Relaxed point defects in Sc2Ni12Ge7 (P-6)

Each is one defect in a periodic cell, named by the atoms that it adds and removes. Nearby atoms may have rearranged, and its site needn't be the most stable one. Unless it was free, the lattice is the bulk crystal's, which may come from another functional.

One interstitial B atom (BGe21Ni36Sc6), relaxed in r2SCAN with the lattice free:
64
Lattice="4.6839 8.1127 0 4.6839 -8.1127 0 0 0 -10.8617" pbc="T T T"
Ni 3.832 -4.976 -10.796
Ge 6.112 -4.424 -10.767
Ge 2.484 -3.082 -10.767
Ni 7.078 -2.311 -10.796
Ni 3.147 -0.832 -10.796
Ge 5.46 -0.612 -10.767
Sc 0.002 -0.002 -10.799
Ni 6.178 1.676 -10.833
Ni 3.05 1.923 -10.833
Ni 4.828 4.508 -10.833
B 4.686 2.702 -9.897
Ni 5.536 -5.845 -9.015
Sc 4.686 -2.706 -9.014
Ni 1.542 -1.873 -9.015
Ni 6.979 -0.401 -9.015
Ge 2.201 0.377 -9.046
Ni 4.542 0.883 -8.98
Ge 7.942 1.713 -9.046
Ni 6.333 3.488 -8.98
Ni 3.182 3.736 -8.98
Ge 3.914 6.017 -9.046
Ge 4.686 2.702 -7.263
Ni 3.809 -4.977 -7.21
Ge 6.062 -4.407 -7.232
Ge 2.524 -3.048 -7.232
Ni 7.09 -2.33 -7.21
Ni 3.158 -0.812 -7.21
Ge 5.47 -0.663 -7.232
Sc 0.002 -0.002 -7.213
Ni 6.555 1.41 -7.178
Ni 2.632 1.729 -7.178
Ni 4.87 4.967 -7.178
Ni 5.542 -5.832 -5.379
Sc 4.686 -2.706 -5.415
Ni 1.55 -1.885 -5.379
Ni 6.964 -0.401 -5.379
Ge 2.155 0.345 -5.351
Ni 4.509 0.605 -5.448
Ge 7.992 1.69 -5.351
Ni 6.59 3.598 -5.448
Ni 2.957 3.904 -5.448
Ge 3.909 6.072 -5.351
Ge 4.686 2.702 -4.489
Ni 3.827 -4.99 -3.572
Ge 6.061 -4.399 -3.598
Ge 2.532 -3.051 -3.598
Ni 7.092 -2.308 -3.572
Ni 3.137 -0.821 -3.572
Ge 5.463 -0.669 -3.598
Sc 0.002 -0.002 -3.534
Ni 6.405 1.504 -3.502
Ni 2.788 1.812 -3.502
Ni 4.863 4.79 -3.502
Ni 4.503 0.436 -1.771
Ni 6.74 3.677 -1.771
Ni 2.814 3.994 -1.771
Ni 5.56 -5.845 -1.741
Sc 4.686 -2.706 -1.737
Ni 1.53 -1.894 -1.741
Ni 6.966 -0.38 -1.741
Ge 2.164 0.343 -1.719
Ge 7.989 1.699 -1.719
Ge 4.686 2.702 -1.709
Ge 3.903 6.065 -1.719

One Sc vacancy (Ge21Ni36Sc5), relaxed in r2SCAN:
62
Lattice="-9.3409 0 0 4.6705 -8.0895 0 0 0 10.8318" pbc="T T T"
Ni 1.867 -6.666 0
Ni -2.036 -6.373 0
Ge 0 -5.393 0
Ni -5.488 -4.946 0
Ge -3.22 -4.375 0
Ge -6.849 -3.113 0
Ni 0.169 -3.14 0
Ni -2.314 -2.279 0
Ni -6.21 -0.864 0
Ge -3.942 -0.601 0
Ge -2.566 -7.787 1.75
Ge 3.356 -6.418 1.75
Ge -0.79 -1.974 1.75
Ni -0.184 -7.18 1.798
Ni -3.764 -5.768 1.817
Ni 1.64 -4.659 1.798
Ni -1.456 -4.34 1.798
Sc -4.67 -2.696 1.817
Ni -7.784 -1.946 1.817
Ni -2.464 -0.376 1.817
Ni 1.893 -6.659 3.582
Ni -2.043 -6.4 3.582
Ge 0 -5.393 3.57
Ni -5.471 -4.965 3.576
Ge -3.193 -4.368 3.623
Ge -6.857 -3.14 3.623
Ni 0.15 -3.12 3.582
Ni -2.306 -2.256 3.576
Ni -6.234 -0.869 3.576
Ge -3.962 -0.581 3.623
Sc 0 0 3.63
Ge -2.459 -7.779 5.416
Ni -0.151 -7.107 5.416
Ge 3.296 -6.329 5.416
Ni -3.772 -5.8 5.416
Ni 1.56 -4.667 5.416
Ni -1.409 -4.406 5.416
Sc -4.67 -2.696 5.416
Ge -0.837 -2.071 5.416
Ni -7.807 -1.923 5.416
Ni -2.432 -0.367 5.416
Ni 1.893 -6.659 7.25
Ni -2.043 -6.4 7.25
Ge -3.193 -4.368 7.208
Ge -6.857 -3.14 7.208
Ni 0.15 -3.12 7.25
Ge -3.962 -0.581 7.208
Sc 0 0 7.202
Ge 0 -5.393 7.261
Ni -5.471 -4.965 7.255
Ni -2.306 -2.256 7.255
Ni -6.234 -0.869 7.255
Ni -0.184 -7.18 9.033
Ni -3.764 -5.768 9.015
Ni 1.64 -4.659 9.033
Ni -1.456 -4.34 9.033
Sc -4.67 -2.696 9.015
Ni -7.784 -1.946 9.015
Ni -2.464 -0.376 9.015
Ge -2.566 -7.787 9.082
Ge 3.356 -6.418 9.082
Ge -0.79 -1.974 9.082

One Ni vacancy (Ge21Ni35Sc6), relaxed in r2SCAN:
62
Lattice="-9.3409 0 0 4.6705 -8.0895 0 0 0 10.8318" pbc="T T T"
Sc -4.634 -8.088 0.02
Ge 0.007 -5.421 0.039
Ni -5.455 -4.956 0.005
Ge -3.196 -4.361 0.005
Ni 0.173 -3.142 0.002
Ni -2.307 -2.253 0.01
Ge -3.959 -0.57 0.042
Ge -2.319 -7.772 1.805
Ge 3.312 -6.354 1.805
Ni -3.742 -5.827 1.805
Ni 1.596 -4.65 1.805
Ni -1.416 -4.4 1.805
Sc -4.67 -2.683 1.805
Ge -0.799 -2.048 1.805
Ni -7.772 -1.909 1.805
Ni -2.43 -0.376 1.805
Sc -4.634 -8.088 3.59
Ni 1.905 -6.667 3.626
Ni -2.055 -6.378 3.629
Ge 0.007 -5.421 3.572
Ni -5.455 -4.956 3.606
Ge -3.196 -4.361 3.606
Ge -6.845 -3.135 3.622
Ni 0.173 -3.142 3.609
Ni -2.307 -2.253 3.601
Ge -3.959 -0.57 3.568
Ni -6.231 -0.885 3.652
Ge -2.482 -7.777 5.426
Ni -0.138 -7.143 5.369
Ge 3.323 -6.337 5.424
Ni -3.767 -5.779 5.428
Ni 1.572 -4.657 5.418
Ni -1.413 -4.414 5.412
Sc -4.658 -2.682 5.415
Ge -0.836 -2.065 5.409
Ni -7.816 -1.934 5.426
Ni -2.433 -0.364 5.405
Ni 1.888 -6.669 7.221
Ni -2.036 -6.381 7.221
Ge 0.006 -5.404 7.221
Ni -5.466 -4.943 7.221
Ge -3.196 -4.355 7.221
Ge -6.853 -3.131 7.221
Ni 0.155 -3.133 7.221
Ni -2.316 -2.244 7.221
Ni -6.22 -0.877 7.221
Ge -3.952 -0.58 7.221
Sc -0.003 -0.015 7.221
Ge -2.482 -7.777 9.016
Ge 3.323 -6.337 9.019
Ni -3.767 -5.779 9.014
Ni 1.572 -4.657 9.025
Ni -1.413 -4.414 9.03
Sc -4.658 -2.682 9.027
Ge -0.836 -2.065 9.034
Ni -7.816 -1.934 9.017
Ni -2.433 -0.364 9.037
Ni -0.138 -7.143 9.073
Ni 1.905 -6.667 10.816
Ni -2.055 -6.378 10.813
Ge -6.845 -3.135 10.82
Ni -6.231 -0.885 10.79

One Ge vacancy (Ge20Ni36Sc6), relaxed in r2SCAN:
62
Lattice="-9.3409 0 0 4.6705 -8.0895 0 0 0 10.8318" pbc="T T T"
Ge -3.202 -4.437 0.048
Ge -6.911 -3.098 0.048
Ge -3.897 -0.555 0.048
Ge -2.429 -7.688 1.714
Ge 3.203 -6.349 1.714
Ge -0.773 -2.142 1.714
Ni -3.831 -5.829 1.786
Sc -4.67 -2.696 1.784
Ni -7.803 -1.857 1.786
Ni -2.377 -0.403 1.786
Ni -0.107 -7.166 1.857
Ni 1.589 -4.6 1.857
Ni -1.481 -4.413 1.857
Ni 1.89 -6.688 3.593
Ni -2.066 -6.382 3.593
Ge 0 -5.393 3.628
Ni -5.513 -4.975 3.587
Ge -3.243 -4.379 3.584
Ge -6.841 -3.091 3.584
Ni 0.177 -3.109 3.593
Ni -2.275 -2.287 3.587
Ni -6.222 -0.827 3.587
Ge -3.926 -0.62 3.584
Sc 0 0 3.58
Ni -0.117 -7.219 5.329
Ni 1.64 -4.582 5.329
Ni -1.522 -4.378 5.329
Ni -3.826 -5.828 5.392
Sc -4.67 -2.696 5.386
Ni -7.804 -1.862 5.392
Ni -2.38 -0.4 5.392
Ge -2.442 -7.7 5.46
Ge 3.219 -6.355 5.46
Ge -0.776 -2.124 5.46
Ge -3.218 -4.431 7.135
Ge -6.898 -3.086 7.135
Ge -3.894 -0.572 7.135
Ni -5.514 -4.958 7.202
Ni -2.289 -2.297 7.202
Ni -6.207 -0.835 7.202
Sc 0 0 7.209
Ni 1.522 -6.407 7.266
Ni -1.639 -6.204 7.266
Ni 0.117 -3.568 7.266
Ge -2.499 -7.695 9.01
Ni -0.176 -7.677 9.001
Ge 3.244 -6.407 9.01
Ni -3.827 -5.811 9.007
Ge 0 -5.393 8.968
Ni 2.066 -4.404 9.001
Ni -1.889 -4.098 9.001
Sc -4.67 -2.696 9.014
Ge -0.744 -2.077 9.01
Ni -7.789 -1.869 9.007
Ni -2.394 -0.409 9.007
Ni 1.483 -6.373 10.737
Ni -1.59 -6.187 10.737
Ni 0.108 -3.619 10.737
Ni -5.509 -4.957 10.808
Ni -2.293 -2.293 10.808
Ni -6.208 -0.84 10.808
Sc 0 0 10.81
